Relaxed structures: Pm-3m CsBr(110) on P-4m2 Si3Ge(112) [diamond structure (110)]

3 cells of CsBr(110) on 2 of Si3Ge(112), with [1-11] along [11-1]; the film is strained by +4.8% and +4.6% in the plane and −2.7% along its normal. The learned potential PET-MAD placed the film on the substrate, for up to three pairs of terminations. DFT then relaxed up to 6 Å on each side of the interface, with the rest of the substrate held and the rest of the film rigid, and the same atoms of each slab alone.

The interface (18 Br, 18 Cs, 24 Ge, 8 H and 72 Si atoms), relaxed in r2SCAN+rVV10:
140
Lattice="0 7.7543 0 -10.9406 0 0 0 0 56" pbc="T T F"
H -7.36 1.839 7.621
H -1.89 1.839 7.621
H -10.412 3.796 7.606
H -4.942 3.796 7.606
H -7.316 5.804 7.591
H -1.846 5.804 7.591
H -10.456 7.722 7.633
H -4.986 7.722 7.633
Si -8.218 1.865 8.847
Si -2.747 1.865 8.847
Si -9.533 3.798 8.814
Si -4.063 3.798 8.814
Ge -8.224 5.775 8.831
Ge -2.754 5.775 8.831
Si -9.588 7.719 8.85
Si -4.117 7.719 8.85
Si -6.826 1.853 10.734
Si -1.355 1.853 10.734
Ge -10.935 3.818 10.743
Ge -5.465 3.818 10.743
Si -6.844 5.774 10.77
Si -1.374 5.774 10.77
Si -5.474 7.686 10.762
Si -0.004 7.686 10.762
Ge -8.206 1.874 12.686
Ge -2.736 1.874 12.686
Si -9.575 3.836 12.709
Si -4.104 3.836 12.709
Si -8.204 5.747 12.691
Si -2.733 5.747 12.691
Si -9.567 7.663 12.667
Si -4.096 7.663 12.667
Si -6.838 1.885 14.642
Si -1.368 1.885 14.642
Si -5.47 3.805 14.623
Si 0 3.805 14.623
Si -6.838 5.724 14.604
Si -1.368 5.724 14.604
Ge -5.47 7.682 14.623
Ge 0 7.682 14.623
Si -9.573 3.794 16.542
Si -4.103 3.794 16.542
Si -8.205 1.875 16.561
Si -2.735 1.875 16.561
Ge -8.205 5.752 16.561
Ge -2.735 5.752 16.561
Si -9.573 7.71 16.581
Si -4.103 7.71 16.581
Si -6.838 1.865 18.481
Si -1.368 1.865 18.481
Ge -5.47 3.823 18.5
Ge 0 3.823 18.5
Si -6.838 5.781 18.519
Si -1.368 5.781 18.519
Si -5.47 7.7 18.5
Si 0 7.7 18.5
Ge -8.205 1.893 20.438
Ge -2.735 1.893 20.438
Si -8.205 5.77 20.438
Si -2.735 5.77 20.438
Si -9.573 7.69 20.419
Si -4.103 7.69 20.419
Si -9.573 3.851 20.458
Si -4.103 3.851 20.458
Si -6.838 1.922 22.396
Si -1.368 1.922 22.396
Si -5.47 3.841 22.377
Si 0 3.841 22.377
Si -6.838 5.76 22.358
Si -1.368 5.76 22.358
Ge -5.47 7.718 22.377
Ge 0 7.718 22.377
Si -8.205 1.911 24.316
Si -2.735 1.911 24.316
Si -9.573 3.831 24.296
Si -4.103 3.831 24.296
Ge -8.205 5.789 24.316
Ge -2.735 5.789 24.316
Si -9.573 7.746 24.335
Si -4.103 7.746 24.335
Si -1.381 1.892 26.247
Si -6.857 1.88 26.252
Ge -5.446 3.831 26.285
Ge -0.003 3.844 26.259
Si -6.819 5.798 26.293
Si -1.357 5.818 26.252
Si -5.452 7.741 26.278
Si -0.004 7.739 26.254
Si -2.783 5.845 28.135
Si -4.137 0.005 28.25
Ge -8.22 1.839 28.243
Si -9.544 3.825 28.245
Si -8.259 5.812 28.217
Si -9.682 7.663 28.231
Ge -2.645 1.95 28.275
Si -4.067 3.882 28.25
Si -6.39 5.919 29.609
Si -1.09 5.842 29.728
Si -0.389 3.628 29.755
Si -6.637 1.978 30.017
Si -5.347 3.947 30.216
Ge -5.196 0.056 30.447
Si -1.49 1.718 30.421
Ge -10.694 7.675 30.448
Br -7.921 2.132 32.018
Cs -7.741 5.756 33.233
Cs -3.735 3.085 33.428
Br -0.255 4.285 33.745
Cs -0.754 0.22 33.804
Br -4.143 6.798 33.905
Br -5.991 4.117 36.432
Br -9.384 7.019 36.456
Cs -5.815 0.393 36.627
Cs -9.525 3.049 36.587
Cs -2.269 5.46 36.596
Br -2.24 1.719 36.663
Cs -0.401 0.396 39.488
Br -7.695 1.688 39.488
Cs -4.048 2.98 39.488
Br -0.401 4.273 39.488
Cs -7.695 5.565 39.488
Br -4.048 6.858 39.488
Cs -5.871 0.396 42.428
Br -2.224 1.688 42.428
Cs -9.518 2.98 42.428
Br -5.871 4.273 42.428
Cs -2.224 5.565 42.428
Br -9.518 6.858 42.428
Cs -0.389 0.405 45.379
Br -7.703 1.686 45.382
Cs -4.036 2.99 45.379
Br -0.409 4.271 45.382
Cs -7.683 5.575 45.379
Br -4.056 6.855 45.382
Cs -5.869 0.395 48.306
Br -2.225 1.683 48.322
Cs -9.516 2.98 48.306
Br -5.872 4.268 48.322
Cs -2.223 5.565 48.306
Br -9.518 6.853 48.322

The strained slab of Pm-3m CsBr(110) alone (18 Br and 18 Cs atoms), relaxed in r2SCAN+rVV10:
36
Lattice="0 7.7543 0 -10.9406 0 0 0 0 28" pbc="T T F"
Cs -0.388 0.382 6.645
Br -7.692 1.683 6.618
Cs -4.033 2.968 6.634
Br -0.404 4.266 6.623
Cs -7.682 5.566 6.643
Br -4.046 6.849 6.617
Cs -5.864 0.395 9.571
Br -2.224 1.676 9.563
Cs -9.519 2.966 9.571
Br -5.876 4.262 9.562
Cs -2.233 5.551 9.569
Br -9.508 6.848 9.574
Cs -0.397 0.39 12.549
Br -7.69 1.683 12.549
Cs -4.043 2.975 12.549
Br -0.397 4.267 12.549
Cs -7.69 5.56 12.549
Br -4.043 6.852 12.549
Cs -5.867 0.39 15.489
Br -2.22 1.683 15.489
Cs -9.514 2.975 15.489
Br -5.867 4.267 15.489
Cs -2.22 5.56 15.489
Br -9.514 6.852 15.489
Cs -0.384 0.4 18.44
Br -7.698 1.68 18.444
Cs -4.031 2.985 18.44
Br -0.405 4.265 18.444
Cs -7.678 5.569 18.44
Br -4.052 6.85 18.444
Cs -5.865 0.39 21.367
Br -2.22 1.678 21.383
Cs -9.512 2.974 21.367
Br -5.867 4.263 21.383
Cs -2.218 5.559 21.367
Br -9.514 6.848 21.383
